Relaxed point defects in GaTeI (Pnma)

Each is one defect in a periodic cell, named by the atoms that it adds and removes. Nearby atoms may have rearranged, and its site needn't be the most stable one. Unless it was free, the lattice is the bulk crystal's, which may come from another functional.

Sb in place of one Te atom (Ga16I16SbTe15, charge +1), relaxed in r2SCAN+rVV10:
48
Lattice="0 8.3041 -5.9776 0 -8.3041 -5.9776 -16.8614 0 0" pbc="T T T"
Te -5.496 1.04 -10.576
I -1.108 1.035 -10.642
Sb -13.265 1.038 -10.193
I -10.335 1.044 -10.102
Ga -3.227 -3.111 -9.229
Ga -3.224 1.041 -9.235
Ga -13.615 -1.163 -8.653
Ga -13.617 3.238 -8.653
I -7.313 -5.215 -7.622
Te -2.925 -5.184 -7.588
Te -11.29 -5.036 -7.592
I -7.332 -1.044 -7.62
Te -2.934 -1.031 -7.589
I -7.331 3.105 -7.624
Te -2.933 3.113 -7.588
I -15.767 -0.993 -7.374
I -15.763 3.093 -7.363
Te -11.377 -1.092 -7.255
Te -11.375 3.162 -7.261
I -15.6 -5.216 -7.165
Ga -11.77 -7.267 -6.381
Ga -5.186 -5.19 -6.239
Ga -5.2 -1.032 -6.242
Ga -5.2 3.112 -6.244
Ga -5.185 7.269 -6.239
Ga -11.658 -3.187 -5.664
Ga -11.703 1.038 -5.678
Ga -11.657 5.255 -5.665
Te -5.488 -3.111 -4.601
I -1.108 -3.109 -4.642
Te -5.495 1.041 -4.597
I -1.101 1.03 -4.622
Te -5.488 5.192 -4.6
I -1.108 5.174 -4.642
Te -13.981 -3.123 -4.42
Te -13.99 1.033 -4.403
Te -13.978 5.195 -4.418
I -9.51 -3.278 -4.336
I -9.566 1.043 -4.315
I -9.512 5.363 -4.335
Ga -3.227 -3.113 -3.251
Ga -3.23 1.04 -3.249
Ga -13.651 -1.055 -2.801
Ga -13.657 3.126 -2.802
Te -11.287 -1.198 -1.609
I -7.31 -1.027 -1.647
Te -2.924 -1.038 -1.612
I -15.591 -0.984 -1.183

Sb in place of one Te atom (Ga16I16SbTe15, atomic moments summing to 0.5 μB), relaxed in r2SCAN+rVV10:
48
Lattice="0 8.3041 -5.9776 0 -8.3041 -5.9776 -16.8614 0 0" pbc="T T T"
Te -5.443 1.039 -10.567
I -1.048 1.03 -10.608
Sb -13.874 1.04 -10.391
I -9.567 1.046 -10.314
Ga -3.231 -3.118 -9.226
Ga -3.178 1.039 -9.22
Ga -13.767 -1.067 -8.776
Ga -13.764 3.141 -8.774
I -7.285 -5.204 -7.643
Te -2.913 -5.192 -7.579
I -7.304 -1.05 -7.649
Te -2.936 -1.045 -7.576
I -7.306 3.11 -7.646
Te -2.933 3.125 -7.574
Te -11.279 -5.162 -7.409
Te -11.471 -1.042 -7.426
Te -11.468 3.118 -7.423
I -15.836 -1.071 -7.317
I -15.835 3.162 -7.317
I -15.576 -5.217 -7.138
Ga -5.182 -5.19 -6.24
Ga -5.206 -1.036 -6.238
Ga -5.205 3.116 -6.239
Ga -5.182 7.267 -6.24
Ga -11.646 -7.266 -5.802
Ga -11.687 -3.11 -5.753
Ga -11.726 1.037 -5.789
Ga -11.686 5.184 -5.749
Te -5.493 -3.117 -4.594
I -1.116 -3.11 -4.63
Te -5.504 1.042 -4.591
I -1.113 1.033 -4.62
Te -5.495 5.196 -4.592
I -1.113 5.17 -4.632
I -9.562 -3.098 -4.369
Te -13.952 -3.035 -4.385
Te -13.95 1.037 -4.362
I -9.61 1.043 -4.391
Te -13.957 5.11 -4.388
I -9.56 5.188 -4.366
Ga -3.232 -3.108 -3.244
Ga -3.236 1.039 -3.246
Ga -13.548 -1.021 -2.728
Ga -13.549 3.097 -2.729
I -7.286 -1.04 -1.664
Te -2.912 -1.031 -1.599
Te -11.28 -1.07 -1.428
I -15.587 -0.987 -1.178

Sb in place of one Te atom (Ga32I32SbTe31, charge -1), relaxed in r2SCAN+rVV10:
96
Lattice="0 8.3041 -11.9552 0 -8.3041 -11.9552 -16.8614 0 0" pbc="T T T"
I -9.578 1.04 -22.297
Ga -3.251 1.041 -21.167
Ga -13.676 -0.91 -20.741
I -7.302 -1.035 -19.585
Te -2.934 -1.031 -19.516
Te -11.391 -1.037 -19.356
Te -11.4 3.108 -19.357
I -15.731 -1.077 -19.214
I -15.74 3.149 -19.224
Ga -5.201 -1.036 -18.179
Ga -5.204 3.118 -18.18
Ga -11.67 -3.081 -17.702
Ga -11.67 1.036 -17.723
I -1.149 -3.116 -16.601
I -1.153 1.043 -16.605
Te -5.51 -3.11 -16.526
Te -5.511 1.041 -16.533
Te -13.931 1.035 -16.356
Te -13.926 -3.117 -16.346
I -9.558 -3.109 -16.295
I -9.583 1.041 -16.276
Te -13.928 5.182 -16.348
I -9.559 5.183 -16.294
Ga -3.243 -3.115 -15.184
Ga -3.246 1.042 -15.19
Ga -3.246 5.196 -15.183
Ga -13.598 -5.179 -14.694
Ga -13.629 -1.036 -14.71
Ga -13.627 3.104 -14.709
I -7.294 -5.191 -13.617
I -7.3 -1.038 -13.604
I -7.295 3.112 -13.609
Te -2.936 -5.19 -13.536
Te -2.939 -1.035 -13.542
Te -2.937 3.117 -13.54
I -15.754 -5.165 -13.352
I -15.764 7.244 -13.356
Te -11.363 -5.208 -13.337
Te -11.38 -1.05 -13.345
I -15.748 -1.028 -13.315
I -15.74 3.101 -13.307
Te -11.377 3.125 -13.346
Te -11.371 7.284 -13.338
Ga -5.203 -5.197 -12.194
Ga -5.2 -1.04 -12.194
Ga -5.198 3.121 -12.194
Ga -5.206 7.278 -12.195
Ga -11.694 -3.141 -11.708
Ga -11.677 1.038 -11.719
Ga -11.695 5.217 -11.709
Ga -11.807 -7.265 -11.623
I -1.136 -7.267 -10.596
Te -5.507 -3.117 -10.551
I -1.143 -3.115 -10.62
Te -5.505 1.041 -10.551
I -1.137 1.034 -10.616
Te -5.507 5.198 -10.551
I -1.143 5.194 -10.62
Sb -14.148 -7.271 -10.47
Te -5.527 -7.263 -10.543
Te -13.923 1.034 -10.359
Te -13.931 -3.115 -10.34
I -9.573 -3.102 -10.307
I -9.568 1.036 -10.31
Te -13.931 5.188 -10.339
I -9.573 5.189 -10.309
Ga -3.241 -3.12 -9.208
Ga -3.239 1.041 -9.208
Ga -3.242 5.205 -9.208
Ga -13.682 -5.324 -8.789
Ga -13.622 -1.053 -8.727
Ga -13.624 3.124 -8.728
I -7.307 -5.194 -7.628
Te -2.937 -5.191 -7.562
I -7.295 -1.044 -7.633
Te -2.935 -1.037 -7.565
I -7.297 3.117 -7.635
Te -2.937 3.122 -7.567
Te -11.366 -1.05 -7.37
Te -11.369 3.119 -7.369
I -15.732 -1.026 -7.315
I -15.737 3.105 -7.322
Ga -5.197 -1.04 -6.218
Ga -5.199 3.122 -6.219
Ga -11.671 -3.151 -5.747
Ga -11.672 1.034 -5.742
I -1.153 1.043 -4.65
Te -5.512 -3.112 -4.571
I -1.152 -3.119 -4.644
Te -5.506 1.041 -4.579
Te -13.914 1.035 -4.37
I -9.565 1.038 -4.329
Ga -3.245 1.043 -3.229
Ga -13.607 -1.059 -2.742
I -7.301 -1.039 -1.657
Te -2.939 -1.031 -1.582
